Relaxed structures from a DFT study of Y on S's site in free-standing monolayer 2H-WS2

They can include metastable forms and reference structures, such as a clean host or a free molecule. Learned potentials proposed many of the starting structures, and made any amorphous part.

A slab (S71W36Y, charge -1), relaxed in HSE06:
108
Lattice="18.9535 0 0 -9.4768 16.4142 0 0 0 19" pbc="T T F"
S 0.002 1.825 7.593
S 3.219 1.798 7.674
S 15.739 1.8 7.673
S -1.585 4.624 7.675
S 1.587 4.624 7.674
S -7.845 15.466 7.675
S 7.849 15.466 7.673
S 6.332 1.829 7.78
S 9.478 1.827 7.8
S 12.625 1.829 7.778
S 4.75 4.566 7.771
S 7.902 4.562 7.804
S 11.054 4.563 7.803
S 14.207 4.567 7.771
S -3.167 7.305 7.781
S 0.001 7.331 7.753
S 3.17 7.305 7.78
S 6.323 7.298 7.804
S 9.479 7.296 7.812
S 12.634 7.299 7.804
S -4.739 10.031 7.802
S -1.581 10.041 7.79
S 1.583 10.041 7.789
S 4.742 10.03 7.8
S 7.899 10.028 7.803
S 11.059 10.028 7.805
S -6.314 12.755 7.781
S -3.151 12.76 7.791
S 0.001 12.767 7.794
S 3.153 12.76 7.788
S 6.317 12.755 7.778
S 9.479 12.756 7.771
S -4.706 15.485 7.753
S -1.569 15.5 7.789
S 1.571 15.501 7.788
S 4.71 15.486 7.75
W 0.002 0.007 9.147
W -1.572 2.735 9.147
W 1.577 2.734 9.145
W 3.156 0.003 9.252
W 6.319 0.001 9.333
W 12.638 0.001 9.33
W 15.801 0.003 9.25
W 4.723 2.732 9.309
W 14.234 2.733 9.307
W -3.145 5.459 9.31
W 0.001 5.467 9.252
W 3.148 5.46 9.309
W -1.578 8.208 9.334
W 1.581 8.208 9.333
W -7.901 13.697 9.31
W -4.736 13.68 9.334
W 1.581 13.68 9.35
W 4.74 13.68 9.33
W 7.904 13.697 9.307
W 9.479 0 9.353
W 7.895 2.735 9.356
W 11.062 2.735 9.355
W 6.314 5.469 9.353
W 9.478 5.471 9.366
W 12.643 5.469 9.353
W -4.733 8.205 9.358
W 4.736 8.206 9.356
W 7.898 8.209 9.366
W 11.059 8.209 9.367
W -6.317 10.948 9.358
W -3.157 10.944 9.355
W 0.002 10.944 9.351
W 3.16 10.944 9.353
W 6.32 10.948 9.355
W 9.478 10.95 9.353
W -1.578 13.679 9.351
S 3.049 1.82 10.814
S 15.909 1.819 10.811
S -1.518 4.466 10.815
S 1.521 4.466 10.814
S -7.948 15.603 10.815
S 7.951 15.603 10.812
S 6.287 1.823 10.891
S 9.479 1.823 10.913
S 12.671 1.823 10.889
S 4.711 4.544 10.881
S 14.245 4.543 10.88
S 7.889 4.555 10.917
S 11.068 4.555 10.916
S -3.14 7.268 10.892
S 0.002 7.258 10.86
S 3.143 7.269 10.891
S 6.31 7.29 10.917
S 9.478 7.296 10.925
S 12.646 7.29 10.917
S -4.735 10.033 10.915
S -1.575 10.022 10.906
S 1.58 10.022 10.905
S 4.738 10.034 10.913
S 7.899 10.043 10.916
S 11.057 10.043 10.917
S -6.332 12.797 10.892
S -3.164 12.775 10.906
S 0.002 12.768 10.909
S 3.169 12.775 10.904
S 6.334 12.797 10.889
S 9.477 12.801 10.88
S -4.77 15.523 10.86
S -1.587 15.507 10.905
S 1.591 15.507 10.904
S 4.773 15.523 10.857
Y 0.007 1.828 11.407

A slab (S71W36Y, charge +2, net moment 1 μB), relaxed in rev-vdW-DF2:
108
Lattice="19.0394 0 0 -9.5197 16.4886 0 0 0 19" pbc="T T F"
S 0.001 1.841 7.443
S 3.226 1.833 7.557
S 15.817 1.836 7.559
S -1.604 4.602 7.59
S 1.604 4.612 7.581
S -7.946 15.557 7.584
S -4.747 15.561 7.646
S 4.744 15.561 7.641
S 7.944 15.554 7.58
S 6.358 1.842 7.667
S 9.52 1.838 7.683
S 12.682 1.842 7.666
S 4.777 4.591 7.663
S 7.94 4.586 7.687
S 11.103 4.587 7.689
S 14.267 4.592 7.669
S -3.186 7.323 7.678
S -0.002 7.332 7.659
S 3.187 7.327 7.671
S 6.355 7.333 7.689
S 9.522 7.332 7.696
S 12.687 7.332 7.693
S -4.768 10.073 7.691
S -1.592 10.069 7.68
S 1.589 10.07 7.677
S 4.768 10.074 7.686
S 7.937 10.075 7.688
S 11.105 10.075 7.691
S -6.356 12.82 7.671
S -3.175 12.815 7.674
S -0.002 12.818 7.676
S 3.172 12.815 7.67
S 6.355 12.819 7.666
S 9.521 12.817 7.668
S -1.584 15.572 7.67
S 1.58 15.572 7.668
W 1.572 2.699 9.045
W -0.007 0.094 9.082
W 17.473 2.686 9.054
W 3.143 0.025 9.167
W 6.341 0.005 9.236
W 12.697 0.004 9.233
W 15.893 0.023 9.164
W 4.741 2.749 9.224
W 14.298 2.746 9.226
W 0.001 5.458 9.181
W 3.176 5.48 9.228
W 15.868 5.476 9.235
W -1.589 8.227 9.249
W 1.589 8.228 9.246
W -4.769 13.743 9.239
W -1.591 13.74 9.249
W 1.589 13.739 9.247
W 4.767 13.742 9.234
W -7.946 13.768 9.23
W 7.944 13.767 9.226
W 9.519 0 9.251
W 7.93 2.752 9.259
W 11.11 2.751 9.26
W 6.35 5.497 9.26
W 9.521 5.499 9.271
W 12.692 5.496 9.264
W 4.763 8.24 9.262
W 7.935 8.248 9.271
W 11.106 8.248 9.274
W 14.278 8.239 9.268
W -3.176 10.989 9.259
W -0.001 10.983 9.253
W 3.175 10.989 9.254
W 6.353 11.001 9.26
W 9.52 10.999 9.262
W 12.686 11.001 9.264
S -7.991 15.69 10.742
S 7.983 15.684 10.74
S 3.063 1.823 10.751
S 6.32 1.831 10.815
S 9.52 1.828 10.832
S 12.719 1.828 10.815
S 15.971 1.816 10.751
S -1.539 4.471 10.767
S 1.55 4.484 10.761
S 4.75 4.567 10.814
S 7.93 4.577 10.842
S 11.11 4.576 10.843
S 14.291 4.563 10.819
S -3.165 7.302 10.827
S 0.001 7.276 10.798
S 3.168 7.304 10.821
S 6.345 7.327 10.843
S 12.695 7.326 10.847
S -4.762 10.08 10.839
S -1.585 10.062 10.829
S 1.586 10.062 10.826
S 4.762 10.08 10.834
S 7.934 10.088 10.843
S 11.104 10.088 10.845
S -3.183 12.832 10.825
S 0 12.823 10.823
S 3.182 12.831 10.821
S -6.363 12.857 10.821
S 6.361 12.855 10.817
S 9.518 12.856 10.815
S -4.802 15.598 10.783
S -1.598 15.575 10.821
S 1.597 15.574 10.819
S 4.799 15.595 10.78
S 9.52 7.331 10.851
Y 0.037 2.306 11.557

A slab (S71W36Y, charge +1, net moment 2 μB), relaxed in rev-vdW-DF2:
108
Lattice="19.0394 0 0 -9.5197 16.4886 0 0 0 19" pbc="T T F"
S 0 1.832 7.49
S 3.215 1.828 7.616
S 15.825 1.829 7.617
S -1.604 4.618 7.617
S 1.604 4.619 7.616
S -7.909 15.538 7.616
S 7.909 15.539 7.615
S 6.354 1.842 7.725
S 9.52 1.839 7.745
S 12.686 1.843 7.725
S 4.772 4.587 7.72
S 7.937 4.584 7.749
S 11.103 4.584 7.749
S 14.268 4.587 7.72
S -3.186 7.33 7.725
S 3.186 7.329 7.725
S 6.352 7.33 7.749
S 12.688 7.33 7.749
S 0 7.352 7.698
S -4.766 10.073 7.745
S -1.591 10.08 7.731
S 1.591 10.08 7.731
S 4.766 10.073 7.745
S 7.935 10.071 7.749
S 11.105 10.071 7.749
S -6.352 12.813 7.725
S -3.173 12.819 7.731
S 0 12.825 7.734
S 3.172 12.819 7.731
S 6.351 12.813 7.725
S 9.52 12.811 7.72
S -4.739 15.561 7.698
S -1.581 15.575 7.731
S 1.581 15.575 7.731
S 4.739 15.561 7.697
S 9.52 7.328 7.757
W 0 0.047 9.095
W -1.546 2.725 9.097
W 1.547 2.725 9.096
W 3.151 0.014 9.213
W 15.889 0.013 9.213
W -0.001 5.47 9.214
W 6.34 0.005 9.293
W 9.52 0.002 9.312
W 12.7 0.006 9.293
W 4.735 2.748 9.277
W 7.927 2.75 9.319
W 11.113 2.749 9.319
W 14.304 2.747 9.277
W -3.16 5.475 9.277
W 3.16 5.475 9.277
W 6.342 5.494 9.319
W 9.52 5.496 9.331
W 12.697 5.494 9.319
W -4.758 8.238 9.32
W -1.588 8.236 9.293
W 1.587 8.236 9.293
W 4.757 8.238 9.32
W 7.933 8.245 9.331
W 11.106 8.245 9.331
W -6.351 10.998 9.32
W -3.175 10.992 9.312
W 0 10.989 9.307
W 3.175 10.992 9.312
W 6.351 10.998 9.319
W 9.519 10.997 9.319
W -4.768 13.744 9.293
W -1.59 13.743 9.307
W 1.59 13.743 9.307
W 4.768 13.744 9.293
W -7.945 13.763 9.277
W 7.945 13.763 9.276
S 3.045 1.826 10.793
S 15.996 1.825 10.793
S -1.517 4.472 10.793
S 1.516 4.471 10.793
S -0.001 7.28 10.838
S -4.802 15.598 10.837
S 4.802 15.597 10.837
S -7.992 15.689 10.793
S 7.992 15.688 10.792
S 6.311 1.832 10.872
S 9.52 1.831 10.892
S 12.728 1.832 10.872
S 4.732 4.565 10.867
S 7.924 4.576 10.9
S 11.115 4.576 10.9
S 14.307 4.564 10.867
S -3.155 7.298 10.872
S 3.155 7.298 10.872
S 6.338 7.323 10.9
S 9.52 7.328 10.908
S 12.701 7.323 10.9
S -4.759 10.078 10.892
S -1.585 10.064 10.88
S 1.584 10.064 10.88
S 4.758 10.078 10.892
S 7.933 10.086 10.9
S 11.106 10.086 10.9
S -3.184 12.833 10.88
S 0 12.825 10.881
S 3.184 12.833 10.88
S -6.365 12.856 10.872
S 6.364 12.856 10.871
S 9.519 12.857 10.867
S -1.599 15.578 10.88
S 1.599 15.577 10.88
Y 0.005 1.825 11.51

A slab (S71W36Y, net moment 1 μB), relaxed in rev-vdW-DF2:
108
Lattice="19.0394 0 0 -9.5197 16.4886 0 0 0 19" pbc="T T F"
S 0.005 1.836 7.538
S 3.242 1.807 7.62
S 15.817 1.819 7.634
S 1.599 4.65 7.622
S 7.9 15.539 7.636
S 6.364 1.838 7.734
S 12.682 1.838 7.737
S -1.593 4.6 7.657
S 4.78 4.592 7.72
S 14.277 4.587 7.742
S 3.187 7.339 7.734
S -0.005 7.351 7.718
S 1.585 10.08 7.746
S 3.163 12.814 7.742
S 6.347 12.813 7.737
S 9.524 12.82 7.743
S -7.92 15.558 7.657
S -4.742 15.557 7.718
S -1.584 15.569 7.746
S 1.573 15.569 7.742
S 4.726 15.553 7.704
S 9.522 1.836 7.756
S 7.945 4.586 7.759
S 11.11 4.585 7.765
S -3.182 7.322 7.753
S 6.357 7.336 7.759
S 9.527 7.333 7.773
S 12.694 7.33 7.773
S -4.766 10.073 7.772
S -1.596 10.077 7.755
S 4.765 10.077 7.756
S 7.939 10.078 7.765
S 11.108 10.077 7.773
S -6.356 12.821 7.753
S -3.177 12.816 7.755
S -0.007 12.82 7.752
W 18.997 0.053 9.145
W 17.471 2.684 9.143
W 1.602 2.753 9.096
W 3.161 0.021 9.233
W 15.867 0.002 9.228
W 0.011 5.474 9.233
W 6.341 0.003 9.308
W 9.517 -0.001 9.325
W 12.69 -0.001 9.303
W 7.932 2.749 9.328
W 11.112 2.746 9.332
W 14.299 2.738 9.292
W 4.748 2.752 9.279
W -3.154 5.468 9.303
W 3.171 5.483 9.278
W 6.348 5.497 9.324
W 9.524 5.497 9.343
W 12.702 5.491 9.338
W -4.754 8.237 9.345
W -1.587 8.234 9.318
W 1.587 8.237 9.308
W 4.761 8.243 9.328
W 7.936 8.248 9.343
W -6.35 11.002 9.345
W -3.176 10.991 9.338
W -0.003 10.988 9.327
W 3.171 10.99 9.325
W 6.348 10.999 9.331
W 9.52 11.004 9.338
W -4.768 13.745 9.318
W -1.592 13.74 9.327
W 1.583 13.738 9.321
W 4.757 13.739 9.303
W -7.947 13.773 9.303
W 7.935 13.763 9.292
W 11.11 8.247 9.351
S 3.07 1.841 10.806
S 15.968 1.805 10.815
S -1.512 4.455 10.822
S 1.544 4.485 10.806
S 4.785 15.587 10.85
S -8.003 15.703 10.821
S 7.961 15.676 10.815
S 6.316 1.836 10.88
S 9.52 1.829 10.903
S 12.722 1.825 10.884
S 4.741 4.569 10.869
S 7.927 4.577 10.908
S 11.116 4.573 10.914
S 14.309 4.555 10.886
S -3.152 7.292 10.897
S 0.005 7.279 10.857
S 3.162 7.3 10.88
S 6.341 7.325 10.908
S 9.52 7.329 10.922
S 12.702 7.32 10.921
S -4.759 10.077 10.917
S -1.584 10.063 10.904
S 1.585 10.062 10.896
S 4.758 10.078 10.903
S 7.931 10.089 10.914
S 11.104 10.089 10.921
S -3.183 12.834 10.903
S -0.001 12.823 10.9
S 3.177 12.829 10.892
S -6.367 12.862 10.897
S 6.355 12.854 10.884
S 9.513 12.864 10.886
S -4.799 15.601 10.857
S -1.599 15.578 10.896
S 1.593 15.574 10.892
Y 0.165 1.944 11.462

A slab (S71W36Y, charge -1), relaxed in rev-vdW-DF2:
108
Lattice="19.0394 0 0 -9.5197 16.4886 0 0 0 19" pbc="T T F"
S 0.001 1.832 7.575
S 3.226 1.809 7.653
S 15.817 1.811 7.653
S -1.593 4.636 7.653
S 1.592 4.635 7.654
S 14.273 4.584 7.75
S 0 7.36 7.73
S 9.52 12.816 7.749
S -7.888 15.541 7.654
S 7.888 15.539 7.65
S -4.732 15.557 7.73
S 4.732 15.557 7.729
S 6.356 1.836 7.758
S 9.52 1.835 7.778
S 12.684 1.837 7.757
S 4.767 4.584 7.75
S 7.935 4.581 7.782
S 11.104 4.581 7.782
S -3.182 7.335 7.758
S 3.182 7.334 7.758
S 6.349 7.33 7.782
S 9.52 7.328 7.789
S 12.691 7.33 7.782
S -4.762 10.075 7.779
S -1.59 10.085 7.766
S 1.589 10.085 7.766
S 4.762 10.075 7.778
S 7.933 10.074 7.781
S 11.107 10.074 7.782
S -6.346 12.814 7.758
S -3.167 12.818 7.766
S 0 12.824 7.77
S 3.167 12.817 7.765
S 6.345 12.814 7.756
S -1.577 15.571 7.766
S 1.577 15.571 7.765
W -0.002 0.011 9.149
W -1.575 2.744 9.15
W 1.579 2.74 9.149
W 3.166 0.006 9.247
W 15.875 0.004 9.245
W -0.001 5.487 9.248
W 6.347 -0.001 9.327
W 9.52 -0.002 9.348
W 12.694 0 9.326
W 4.739 2.742 9.305
W 14.302 2.741 9.304
W -3.156 5.481 9.305
W 3.156 5.481 9.305
W 6.339 5.492 9.348
W 12.7 5.492 9.348
W -1.586 8.244 9.327
W 1.586 8.244 9.327
W -3.172 10.993 9.348
W 0 10.992 9.344
W 3.172 10.993 9.347
W 9.52 11.001 9.348
W -4.76 13.741 9.327
W -1.587 13.741 9.344
W 1.587 13.741 9.343
W 4.76 13.741 9.325
W -7.938 13.763 9.305
W 7.938 13.763 9.304
W 7.928 2.746 9.351
W 11.112 2.746 9.351
W 9.52 5.494 9.361
W -4.755 8.241 9.351
W 4.755 8.241 9.351
W 7.932 8.245 9.361
W 11.108 8.245 9.361
W -6.347 10.999 9.351
W 6.347 10.998 9.35
S 3.06 1.826 10.833
S 15.982 1.825 10.83
S -1.524 4.484 10.832
S 1.524 4.483 10.831
S -7.986 15.676 10.831
S 7.984 15.675 10.831
S 6.313 1.83 10.903
S 9.52 1.829 10.924
S 12.728 1.83 10.902
S 4.729 4.562 10.893
S 7.923 4.575 10.929
S 11.117 4.575 10.928
S 14.311 4.562 10.893
S -3.154 7.3 10.903
S 0 7.288 10.871
S 3.154 7.299 10.903
S 6.337 7.322 10.928
S 9.52 7.328 10.936
S 12.702 7.322 10.928
S -4.758 10.078 10.925
S -1.584 10.067 10.917
S 1.584 10.067 10.916
S 4.758 10.078 10.924
S 7.934 10.088 10.928
S 11.105 10.088 10.928
S -3.18 12.832 10.917
S 0 12.825 10.919
S 3.181 12.832 10.916
S -6.362 12.856 10.903
S 6.361 12.856 10.902
S 9.519 12.861 10.893
S -4.794 15.593 10.871
S -1.596 15.575 10.916
S 1.597 15.575 10.916
S 4.795 15.593 10.869
Y 0.003 1.827 11.425
